Relaxed structures from a DFT study of interstitial O near the interface of amorphous HfO2 on amorphous InGaZn4O7

They can include metastable forms and reference structures, such as a clean host or a free molecule. Learned potentials proposed many of the starting structures, and made any amorphous part.

A periodic cell (Ga11Hf40In11O158Zn44, charge -2), relaxed in HSE06:
264
Lattice="11 0 0 0 11 0 0 0 26.5684" pbc="T T T"
O 4.397 8.584 0.096
O 10.946 7.099 0.537
O 2.939 6.464 0.631
In 1.474 2.509 0.818
O 6.761 8.933 0.911
O 9.71 9.476 0.889
Zn 0.142 10.777 1.026
Zn 7.343 7.072 1.076
O 6.164 5.518 1.308
Zn 5.913 1.748 1.393
O 1.277 4.465 1.426
Zn 2.857 8.347 1.403
O 1.858 9.945 1.431
O 5.163 10.939 1.493
In 7.971 10.469 1.565
Zn 4.42 6.027 1.944
O 10.867 1.571 2.002
Zn 3.32 0.042 2.115
Zn 10.154 7.896 2.167
O 7.828 1.392 2.275
O 2.631 1.844 2.428
Zn 5.515 9.12 2.492
O 5.431 3.157 2.599
O 8.885 4.088 2.684
Zn 6.906 4.339 2.695
Ga 9.301 2.328 2.757
O 8.419 7.212 2.767
O 4.196 7.788 2.867
Zn 1.484 5.156 3.168
O 3.471 5.369 3.548
O 0.11 6.481 3.645
O 7.026 9.929 3.573
Zn 0.987 1.804 3.683
In 3.741 3.177 3.703
O 10.239 9.148 3.926
O 3.964 10.571 3.986
In 9.018 5.684 4.112
Zn 5.759 0.191 4.412
O 1.717 3.49 4.374
Zn 8.203 8.664 4.433
O 9.946 1.842 4.491
O 7.072 4.85 4.618
Ga 3.563 6.988 4.604
O 2.166 8.359 4.577
Ga 0.389 7.926 4.763
Zn 10.119 10.913 4.763
O 4.998 2.039 5.038
O 1.264 0.294 5.081
Ga 2.729 10.027 5.16
Zn 6.367 3.32 5.492
O 8.254 7.177 5.655
O 5.023 7.366 5.68
Zn 0.986 4.657 5.819
O 9.994 4.939 5.838
O 2.349 6.043 6.037
Zn 9.533 3.033 6.083
Zn 6.489 6.116 6.073
O 8.885 10.368 6.147
O 5.991 10.817 6.404
Ga 1.173 1.354 6.625
O 0.074 7.913 6.572
O 7.755 2.377 6.716
Zn 4.67 1.307 6.79
O 5.307 4.454 6.843
Zn 5.298 8.939 6.797
O 0.445 2.998 6.871
O 3.277 9.533 6.884
Ga 7.671 0.474 6.966
Zn 3.641 5.281 7.327
In 9.405 6.576 7.329
O 2.831 1.143 7.388
Zn 10.208 9.562 7.448
Zn 1.902 7.696 7.494
O 0.047 0.356 7.679
O 7.532 5.575 7.957
O 5.222 2.022 8.525
In 6.482 3.722 8.46
O 3.347 6.845 8.517
O 6.163 8.356 8.496
Ga 2.646 10.516 8.489
Zn 0.598 3.884 8.671
O 10.628 5.553 8.68
O 7.668 0.246 8.781
O 2.562 4.131 8.834
O 9.344 8.37 8.755
O 1.383 9.187 8.788
Zn 3.301 2.372 9.245
Ga 0.222 0.953 9.421
Zn 4.4 8.33 9.423
Zn 5.745 0.502 9.617
In 6.712 6.53 9.63
O 4.157 10.297 9.633
O 2.019 0.825 9.832
O 10.646 2.617 9.792
In 7.768 9.355 9.902
O 5.296 4.974 9.997
In 3.18 5.615 10.28
O 7.322 3.181 10.409
Ga 10.302 5.962 10.425
In 0.05 8.991 10.423
O 10.118 10.897 10.37
Zn 8.207 1.411 10.456
O 8.465 6.107 10.816
O 0.662 7.085 10.91
O 6.912 0.005 11.141
O 4.063 2.132 11.07
O 3.799 7.501 11.053
O 6.504 7.991 11.094
Zn 5.527 3.446 11.382
O 9.114 8.89 11.541
Zn 8.449 4.314 11.637
In 3.36 10.999 11.617
O 10.466 4.588 11.683
Zn 10.781 2.658 11.755
O 2.416 4.767 12.047
O 1.615 9.819 11.95
Zn 2.193 7.918 12.215
Zn 9.459 10.698 12.248
O 9.081 1.669 12.28
Zn 2.764 2.808 12.393
Zn 8.139 7.45 12.463
Ga 5.069 7.908 12.466
O 4.72 9.724 12.73
O 1.061 1.908 12.953
Zn 0.599 5.476 13.024
Zn 6.368 10.795 13
O 5.183 4.056 13.206
O 3.759 0.985 13.507
O 6.417 7.126 13.547
O 3.669 7.166 13.524
O 8.176 4.155 13.555
O 1.169 7.189 13.713
Zn 1.081 10.913 13.724
O 6.564 1.653 13.814
Zn 3.531 5.216 13.76
O 9.378 6.701 13.841
Ga 8.278 2.334 13.87
O 10.214 10.082 13.903
Zn 6.495 5.184 14.004
Zn 10.586 8.16 14.287
O 2.968 3.3 14.374
O 7.189 9.662 14.367
O 10.937 4.318 14.612
Hf 4.83 2.304 14.694
Zn 4.13 10.317 14.756
O 2.227 9.793 14.903
Hf 1.157 2.756 14.991
O 9.357 1.617 15.169
Hf 9.286 5.329 15.319
Hf 2.569 7.736 15.287
Hf 8.791 10.422 15.405
O 1.01 0.915 15.588
O 7.297 5.954 15.646
Hf 6.597 7.928 15.582
O 4.57 8.478 15.566
O 2.901 5.79 15.689
O 4.846 0.771 16.062
O 5.092 3.83 16.073
O 0.606 8.039 16.076
O 8.594 8.385 16.061
O 8.207 3.831 16.233
O 7.607 0.58 16.57
O 10.247 10.099 16.683
O 1.841 3.312 16.828
Hf 1.315 10.279 16.858
O 9.826 6.059 17.137
O 5.445 6.519 17.082
Hf 8.784 2.17 17.227
Hf 3.359 4.678 17.261
O 2.72 8.735 17.285
O 6.258 9.153 17.257
Hf 6.589 4.767 17.374
Hf 10.139 8.062 17.442
Hf 5.942 0.131 17.698
Hf 4.513 8.088 17.939
O 1.943 0.702 18.086
O 10.283 3.567 18.076
O 10.157 1.097 18.334
O 7.291 2.882 18.354
Hf 0.928 2.307 18.511
O 3.009 6.24 18.501
O 4.93 4.261 18.559
O 0.303 9.418 18.658
O 7.694 5.874 18.791
O 4.623 9.985 18.844
O 8.781 8.664 18.918
O 7.516 0.288 19.057
O 2.348 3.794 19.226
Hf 9.583 5.144 19.2
O 5.143 1.516 19.25
O 0.302 6.85 19.347
Hf 9.383 10.607 19.554
O 5.564 7.524 19.767
Hf 4.215 3.221 20.11
Hf 1.854 5.679 20.128
Hf 7.626 7.644 20.191
Hf 7.23 1.99 20.335
O 8.664 3.648 20.405
Hf 1.053 8.765 20.365
O 0.659 1.991 20.521
Hf 4.353 10.954 20.527
O 2.396 10.296 20.586
O 10.947 4.671 20.736
O 9.008 1.125 20.858
O 8.98 6.415 20.943
O 2.641 7.548 20.859
O 5.913 3.405 21.138
O 10.878 10.329 21.055
O 3.352 1.637 21.187
O 3.574 4.972 21.237
O 8.353 9.517 21.287
O 6.162 0.496 21.424
Hf 10.045 2.737 21.549
Hf 4.694 7.347 21.612
Hf 1.592 0.709 21.847
O 4.726 9.416 21.846
O 6.718 7.946 22.102
O 10.964 7.958 22.053
O 1.377 5.853 22.369
Hf 10.204 5.892 22.473
O 5.773 5.866 22.618
Hf 6.629 9.989 22.641
O 7.829 2.499 22.687
Hf 9.892 9.836 22.833
O 10.842 1.129 22.948
O 1.713 3.168 22.924
Hf 6.537 4.048 22.989
O 1.59 9.715 23.015
O 10.295 3.919 23.195
Hf 2.92 4.603 23.15
O 3.624 7.265 23.368
Hf 1.601 7.682 23.379
O 8.278 5.451 23.456
O 4.615 3.457 23.639
O 8.28 10.836 23.565
O 8.865 8.209 23.744
O 2.379 0.947 23.79
Hf 7.108 7.061 24.051
O 5.719 0.598 24.25
Hf 0.516 2.438 24.481
O 10.999 6.72 24.469
O 6.092 8.882 24.465
Hf 7.75 1.468 24.627
Hf 4.062 1.842 24.848
O 10.749 9.685 24.763
Zn 9.126 4.105 24.884
O 2.487 5.636 24.853
O 7.171 3.537 24.984
Hf 1.825 10.395 24.998
O 9.531 2.073 25.11
O 5.614 6.093 25.235
O 2.149 8.375 25.231
Hf 3.915 7.124 25.444
O 2.38 2.896 25.552
Hf 9.865 8.071 25.612
O 10.977 4.097 25.717
O 3.661 10.99 25.757
O 8.19 7.001 25.885
O 0.819 0.873 26.043
Hf 5.562 10.153 26.032
O 7.276 0.357 26.309
Zn 5.893 4.373 26.253
O 5.068 2.591 26.389
Hf 1.084 5.637 26.358

A periodic cell (Ga11Hf40In11O158Zn44, charge +1, net moment 1 μB), relaxed in HSE06:
264
Lattice="11 0 0 0 11 0 0 0 26.5684" pbc="T T T"
O 4.383 8.612 0.098
O 10.935 7.097 0.554
O 2.936 6.485 0.66
In 1.429 2.529 0.83
O 6.74 8.963 0.914
O 9.699 9.475 0.893
Zn 0.101 10.805 1.024
Zn 7.347 7.12 1.119
O 1.873 9.994 1.225
O 6.162 5.58 1.34
Zn 5.999 1.725 1.443
Zn 2.851 8.38 1.425
O 1.286 4.481 1.463
O 5.138 10.983 1.465
In 7.978 10.461 1.596
O 10.842 1.576 2.003
Zn 4.409 6.052 1.98
Zn 3.292 0.076 2.08
Zn 10.163 7.903 2.191
O 7.824 1.391 2.311
O 2.601 1.859 2.434
O 5.355 3.217 2.446
Zn 5.49 9.152 2.5
O 8.856 4.107 2.666
Zn 6.873 4.346 2.703
Ga 9.292 2.357 2.767
O 8.419 7.245 2.786
O 4.172 7.823 2.868
Zn 1.479 5.179 3.205
O 3.47 5.396 3.584
O 0.101 6.504 3.649
O 7.008 9.939 3.567
Zn 0.979 1.842 3.698
In 3.735 3.196 3.68
O 10.244 9.174 3.916
O 3.943 10.592 3.951
In 9.014 5.693 4.106
Zn 5.741 0.202 4.403
O 1.727 3.516 4.398
Zn 8.193 8.68 4.437
O 9.951 1.881 4.492
O 7.057 4.871 4.6
Ga 3.56 7.019 4.619
O 2.158 8.376 4.562
Zn 10.124 10.946 4.724
Ga 0.384 7.949 4.768
O 5.02 2.082 4.988
O 1.258 0.311 5.069
Ga 2.722 10.046 5.146
Zn 6.369 3.359 5.51
O 8.256 7.187 5.655
O 5.022 7.391 5.681
O 10.014 4.954 5.831
Zn 1.014 4.673 5.855
Zn 9.546 3.054 6.094
O 2.356 6.088 6.113
Zn 6.491 6.148 6.058
O 8.858 10.413 6.09
O 5.97 10.853 6.387
Ga 1.178 1.359 6.62
O 0.07 7.94 6.574
O 7.753 2.417 6.727
Zn 4.665 1.355 6.753
Zn 5.288 8.964 6.798
Ga 7.651 0.509 6.932
O 0.452 3.003 6.892
O 5.33 4.49 6.868
O 3.269 9.533 6.867
In 9.436 6.564 7.298
Zn 10.157 9.587 7.34
O 2.845 1.152 7.367
Zn 3.675 5.323 7.373
Zn 1.952 7.705 7.502
O 0.08 0.324 7.675
O 7.587 5.556 7.952
In 6.535 3.706 8.444
O 5.22 2.049 8.507
O 6.18 8.361 8.457
Ga 2.666 10.512 8.471
O 3.41 6.87 8.619
O 7.668 0.272 8.744
Zn 0.61 3.897 8.684
O 10.651 5.578 8.69
O 9.334 8.414 8.71
O 1.453 9.152 8.827
O 2.568 4.166 8.883
Zn 3.309 2.394 9.214
Ga 0.245 0.955 9.408
Zn 4.441 8.327 9.517
Zn 5.752 0.534 9.583
In 6.745 6.523 9.579
O 4.18 10.291 9.63
O 2.045 0.841 9.801
O 10.652 2.614 9.79
In 7.714 9.389 9.834
O 5.335 4.989 10.031
In 10.895 8.958 10.22
In 3.251 5.599 10.333
O 10.114 10.913 10.346
Zn 8.246 1.403 10.432
O 7.346 3.173 10.41
Ga 10.305 5.951 10.431
O 8.465 6.112 10.834
O 0.579 7.159 10.941
O 6.434 8.03 10.976
O 6.913 0.033 11.106
O 4.049 2.188 11.062
O 3.756 7.483 11.258
Zn 5.549 3.446 11.373
O 9.05 8.901 11.482
In 3.374 0.066 11.559
Zn 8.472 4.296 11.62
Zn 10.78 2.646 11.743
O 10.504 4.593 11.687
O 1.642 9.953 11.995
Zn 2.062 8.064 12.078
O 2.502 4.838 12.164
Zn 9.495 10.67 12.22
O 9.1 1.642 12.287
Zn 2.768 2.819 12.416
Zn 8.219 7.435 12.446
Ga 5.193 8.024 12.388
O 4.77 9.805 12.704
O 1.056 1.96 12.975
Zn 0.65 5.454 13.028
Zn 6.44 10.823 12.977
O 5.195 4.059 13.227
O 3.745 1.033 13.471
O 8.227 4.137 13.55
O 6.484 7.116 13.458
O 1.307 7.193 13.636
Zn 1.085 10.909 13.717
O 6.581 1.645 13.831
Ga 8.3 2.313 13.861
Zn 3.571 5.128 13.86
Zn 6.561 5.17 13.94
O 9.408 6.708 13.886
O 3.956 7.498 13.865
O 10.231 10.037 13.876
Zn 10.648 8.14 14.202
O 7.257 9.612 14.308
O 2.972 3.259 14.436
O 10.969 4.34 14.634
Zn 4.033 10.387 14.618
Hf 4.843 2.293 14.696
O 2.214 9.742 14.946
Hf 1.147 2.739 14.999
O 4.519 8.208 14.994
O 9.338 1.567 15.188
Hf 9.305 5.3 15.346
Hf 2.402 7.687 15.387
Hf 8.812 10.386 15.392
Hf 6.659 7.879 15.517
O 1.021 0.887 15.587
O 2.956 5.759 15.63
O 7.291 5.915 15.625
O 4.784 0.732 16.027
O 0.521 7.819 16.044
O 5.073 3.806 16.091
O 8.203 3.798 16.236
O 8.513 8.392 16.17
O 7.574 0.478 16.576
O 10.321 9.993 16.606
O 1.803 3.308 16.853
O 5.842 9.112 16.938
Hf 1.345 10.313 16.897
O 5.427 6.535 17.062
Hf 8.75 2.111 17.218
Hf 3.355 4.617 17.245
O 9.781 6.023 17.185
O 2.8 8.704 17.217
Hf 6.58 4.735 17.378
Hf 10.122 8.029 17.484
Hf 5.857 0.064 17.655
O 1.953 0.721 18.111
O 10.235 3.509 18.083
Hf 4.459 7.916 18.127
O 10.134 1.022 18.309
O 7.241 2.833 18.323
Hf 0.886 2.306 18.539
O 3.008 6.22 18.452
O 4.904 4.234 18.562
O 0.338 9.381 18.633
O 7.659 5.824 18.81
O 8.758 8.631 18.942
O 4.708 9.868 18.925
O 7.458 0.221 19.035
O 5.088 1.467 19.228
O 2.325 3.781 19.242
Hf 9.539 5.089 19.218
O 0.305 6.849 19.357
Hf 9.331 10.584 19.579
O 5.589 7.432 19.819
Hf 4.185 3.194 20.126
Hf 1.835 5.652 20.146
Hf 7.183 1.947 20.281
Hf 7.64 7.61 20.262
O 8.623 3.6 20.389
Hf 1.041 8.725 20.366
O 0.614 1.978 20.542
Hf 4.346 10.92 20.548
O 2.385 10.258 20.58
O 10.93 4.65 20.738
O 2.681 7.538 20.774
O 8.948 1.093 20.853
O 8.961 6.355 20.987
O 5.9 3.351 21.142
O 10.86 10.304 21.056
O 3.324 1.606 21.209
O 3.586 4.982 21.213
O 8.341 9.481 21.303
O 6.145 0.483 21.432
Hf 9.978 2.704 21.585
Hf 4.689 7.328 21.659
Hf 1.55 0.659 21.825
O 4.716 9.393 21.883
O 6.708 7.927 22.137
O 10.957 7.934 22.058
O 1.386 5.863 22.353
Hf 10.223 5.863 22.503
O 5.774 5.835 22.648
O 7.897 2.514 22.734
Hf 6.626 9.979 22.662
Hf 9.902 9.787 22.857
O 10.833 1.143 22.951
O 1.816 3.215 23.04
Hf 6.541 4.011 22.985
O 1.552 9.699 23.046
O 10.344 3.908 23.198
Hf 2.993 4.681 23.17
O 3.581 7.202 23.374
Hf 1.564 7.678 23.418
O 4.631 3.447 23.617
O 8.269 5.375 23.552
O 8.291 10.803 23.584
O 8.878 8.158 23.746
O 2.334 0.913 23.78
Hf 7.11 7.049 24.081
O 5.734 0.603 24.237
Hf 0.558 2.429 24.485
O 10.993 6.69 24.485
O 6.106 8.881 24.476
Hf 7.773 1.437 24.643
Hf 3.985 1.784 24.672
O 10.736 9.659 24.788
Zn 9.163 4.082 24.887
O 2.5 5.608 24.906
O 7.054 3.447 25.034
O 9.527 2.124 25.124
Hf 1.81 10.372 25.078
O 5.601 6.121 25.245
O 2.132 8.35 25.254
Hf 3.896 7.135 25.48
O 2.511 2.801 25.645
Hf 9.852 8.053 25.647
O 3.677 0.001 25.705
O 0.065 4.049 25.744
O 8.17 7.003 25.913
O 0.783 0.892 26.021
Hf 5.566 10.163 26.04
O 7.272 0.387 26.342
O 5.194 2.641 26.309
Zn 5.959 4.501 26.293
Hf 1.101 5.644 26.404

A periodic cell (Ga11Hf40In11O158Zn44, charge -1, net moment 1 μB), relaxed in HSE06:
264
Lattice="11 0 0 0 11 0 0 0 26.5684" pbc="T T T"
O 4.374 8.594 0.096
O 2.922 6.465 0.623
O 10.938 7.114 0.551
In 1.502 2.521 0.801
O 6.742 8.943 0.921
O 9.695 9.492 0.903
Zn 0.128 10.798 1.029
Zn 7.329 7.086 1.103
O 6.153 5.53 1.319
Zn 5.905 1.764 1.402
O 1.281 4.469 1.413
Zn 2.838 8.358 1.409
O 1.842 9.961 1.423
O 5.163 10.952 1.507
In 7.955 10.481 1.58
Zn 4.407 6.037 1.946
O 10.873 1.591 1.988
Zn 3.311 0.049 2.108
Zn 10.149 7.916 2.182
O 7.825 1.409 2.278
O 2.638 1.858 2.416
Zn 5.503 9.131 2.515
O 5.432 3.175 2.605
Ga 9.304 2.345 2.743
O 8.889 4.106 2.673
Zn 6.912 4.35 2.696
O 8.414 7.228 2.778
O 4.18 7.797 2.86
Zn 1.476 5.159 3.16
O 3.46 5.38 3.55
O 0.11 6.487 3.644
O 7.022 9.938 3.578
Zn 0.986 1.819 3.671
In 3.74 3.19 3.703
O 10.242 9.155 3.926
O 3.963 10.576 3.976
In 9.024 5.692 4.109
Zn 5.754 0.21 4.404
O 1.718 3.499 4.372
Zn 8.202 8.677 4.443
O 9.949 1.857 4.48
O 7.083 4.859 4.617
Ga 3.561 6.998 4.601
O 2.165 8.364 4.572
Zn 10.123 10.929 4.74
Ga 0.391 7.932 4.762
O 4.997 2.052 5.035
O 1.265 0.305 5.07
Ga 2.727 10.034 5.15
Zn 6.365 3.333 5.482
O 8.259 7.186 5.662
O 5.025 7.372 5.67
Zn 1 4.665 5.824
O 10.007 4.947 5.835
Zn 9.539 3.042 6.075
O 2.356 6.058 6.06
Zn 6.497 6.129 6.063
O 8.883 10.384 6.123
O 5.989 10.826 6.395
Ga 1.176 1.357 6.617
O 0.078 7.921 6.571
O 7.757 2.392 6.717
Zn 4.674 1.313 6.784
O 5.326 4.47 6.849
Zn 5.299 8.945 6.788
Ga 7.668 0.485 6.948
O 0.451 3.001 6.873
O 3.278 9.533 6.871
Zn 3.664 5.3 7.333
In 9.426 6.57 7.316
O 2.837 1.149 7.378
Zn 10.197 9.571 7.404
Zn 1.929 7.699 7.49
O 0.062 0.348 7.677
O 7.567 5.563 7.956
In 6.519 3.708 8.441
O 5.229 2.031 8.52
O 3.382 6.856 8.544
O 6.176 8.353 8.471
Ga 2.658 10.515 8.471
Zn 0.607 3.888 8.669
O 10.644 5.562 8.681
O 7.674 0.251 8.761
O 2.569 4.145 8.845
O 9.361 8.395 8.751
O 1.411 9.178 8.792
Zn 3.311 2.382 9.222
Ga 0.234 0.956 9.415
Zn 4.426 8.333 9.453
Zn 5.762 0.513 9.604
In 6.733 6.524 9.604
O 4.173 10.3 9.612
O 2.033 0.832 9.817
O 10.653 2.618 9.791
In 7.755 9.367 9.875
O 5.321 4.976 10.008
In 3.22 5.608 10.286
In 10.994 8.991 10.344
Zn 8.248 1.398 10.445
O 7.344 3.167 10.403
Ga 10.312 5.959 10.424
O 10.111 10.921 10.371
O 8.474 6.109 10.823
O 0.635 7.118 10.916
O 6.48 8.007 11.034
O 6.931 0.017 11.126
O 4.056 2.161 11.059
O 3.779 7.505 11.111
Zn 5.545 3.439 11.37
O 9.1 8.9 11.522
In 3.359 0.032 11.569
Zn 8.467 4.299 11.616
O 10.489 4.588 11.68
Zn 10.781 2.649 11.753
O 1.611 9.867 11.935
O 2.459 4.807 12.086
Zn 2.147 7.976 12.135
O 9.096 1.651 12.299
Zn 9.47 10.679 12.264
Zn 2.767 2.822 12.391
Zn 8.196 7.443 12.449
Ga 5.133 7.957 12.429
O 4.748 9.768 12.655
O 1.068 1.916 12.953
Zn 0.632 5.463 13.02
Zn 6.411 10.796 12.991
O 5.198 4.05 13.21
O 3.756 1.015 13.478
O 8.196 4.138 13.539
O 6.49 7.13 13.488
O 3.809 7.192 13.605
O 1.249 7.192 13.664
Zn 1.077 10.912 13.694
O 6.564 1.644 13.828
Zn 3.561 5.195 13.795
Ga 8.28 2.313 13.872
Zn 6.525 5.192 13.948
O 9.419 6.704 13.859
O 10.231 10.056 13.922
Zn 10.641 8.145 14.275
O 7.262 9.652 14.344
O 2.968 3.295 14.381
O 10.952 4.302 14.599
Zn 4.085 10.382 14.643
Hf 4.831 2.315 14.691
O 2.22 9.785 14.872
Hf 1.161 2.737 14.991
O 4.61 8.448 15.144
O 9.329 1.584 15.197
Hf 9.284 5.288 15.292
Hf 2.564 7.726 15.279
Hf 8.826 10.39 15.449
Hf 6.655 7.911 15.546
O 1 0.894 15.59
O 7.285 5.934 15.624
O 2.888 5.779 15.68
O 4.807 0.764 16.046
O 5.051 3.83 16.087
O 0.634 7.996 16.064
O 8.57 8.386 16.14
O 8.172 3.804 16.216
O 7.592 0.504 16.618
O 10.294 10.042 16.741
O 1.835 3.289 16.831
Hf 1.354 10.254 16.842
O 5.412 6.56 17.045
O 9.816 6.025 17.082
O 2.895 8.731 17.142
O 6.005 9.123 17.097
Hf 8.751 2.151 17.226
Hf 3.336 4.663 17.258
Hf 6.582 4.763 17.367
Hf 10.204 7.994 17.491
Hf 5.865 0.1 17.686
O 1.922 0.679 18.094
O 10.254 3.534 18.056
Hf 4.484 7.956 18.123
O 10.114 1.064 18.348
O 7.249 2.87 18.337
Hf 0.893 2.284 18.512
O 3.018 6.266 18.518
O 4.911 4.294 18.558
O 0.529 9.245 18.624
O 7.697 5.868 18.751
O 4.657 9.926 18.935
O 8.838 8.651 18.951
O 7.43 0.253 19.085
O 5.101 1.515 19.239
O 2.311 3.819 19.209
Hf 9.58 5.134 19.176
O 0.2 6.687 19.242
Hf 9.293 10.623 19.585
O 5.593 7.463 19.833
Hf 4.186 3.249 20.112
Hf 1.798 5.67 20.144
Hf 7.186 2.006 20.327
Hf 7.652 7.66 20.25
O 8.634 3.636 20.389
Hf 1.093 8.855 20.444
O 0.605 2.006 20.515
Hf 4.362 10.989 20.565
O 2.399 10.357 20.657
O 10.906 4.656 20.773
O 2.631 7.547 20.844
O 8.947 1.132 20.873
O 8.943 6.386 20.959
O 10.831 10.354 21.033
O 5.889 3.425 21.136
O 3.336 1.69 21.181
O 3.506 4.923 21.273
O 8.32 9.518 21.294
O 6.142 0.535 21.467
Hf 9.988 2.75 21.566
Hf 4.691 7.367 21.682
Hf 1.575 0.799 21.878
O 4.738 9.43 21.863
O 10.943 7.928 22.038
O 6.717 7.948 22.145
O 1.356 5.834 22.375
Hf 10.169 5.889 22.49
O 7.821 2.534 22.702
O 5.735 5.878 22.658
Hf 6.632 10 22.666
O 1.63 3.067 22.879
Hf 9.922 9.854 22.87
O 10.809 1.112 22.982
Hf 6.499 4.058 23.001
O 1.458 9.698 23.01
O 10.255 3.92 23.223
Hf 2.833 4.514 23.168
O 3.602 7.357 23.394
Hf 1.564 7.656 23.406
O 8.251 5.468 23.474
O 4.574 3.447 23.631
O 8.285 10.862 23.565
O 2.453 0.879 23.764
O 8.859 8.239 23.772
Hf 7.101 7.079 24.097
O 5.707 0.612 24.269
Hf 0.43 2.456 24.514
O 10.967 6.73 24.482
O 6.096 8.907 24.483
Hf 7.723 1.476 24.639
O 2.445 5.666 24.815
O 10.72 9.725 24.816
Hf 4.057 1.83 24.859
Zn 9.074 4.139 24.915
O 7.126 3.545 24.993
Hf 1.809 10.399 25.002
O 9.488 2.095 25.163
O 2.109 8.388 25.248
O 5.596 6.113 25.26
O 2.34 2.933 25.478
Hf 3.893 7.135 25.452
Hf 9.847 8.098 25.645
O 10.934 4.127 25.725
O 3.639 0.006 25.8
O 8.181 7.01 25.911
O 0.817 0.902 26.034
Hf 5.546 10.161 26.06
O 7.261 0.369 26.32
Zn 5.862 4.384 26.276
O 5.02 2.61 26.411
Hf 1.065 5.655 26.36
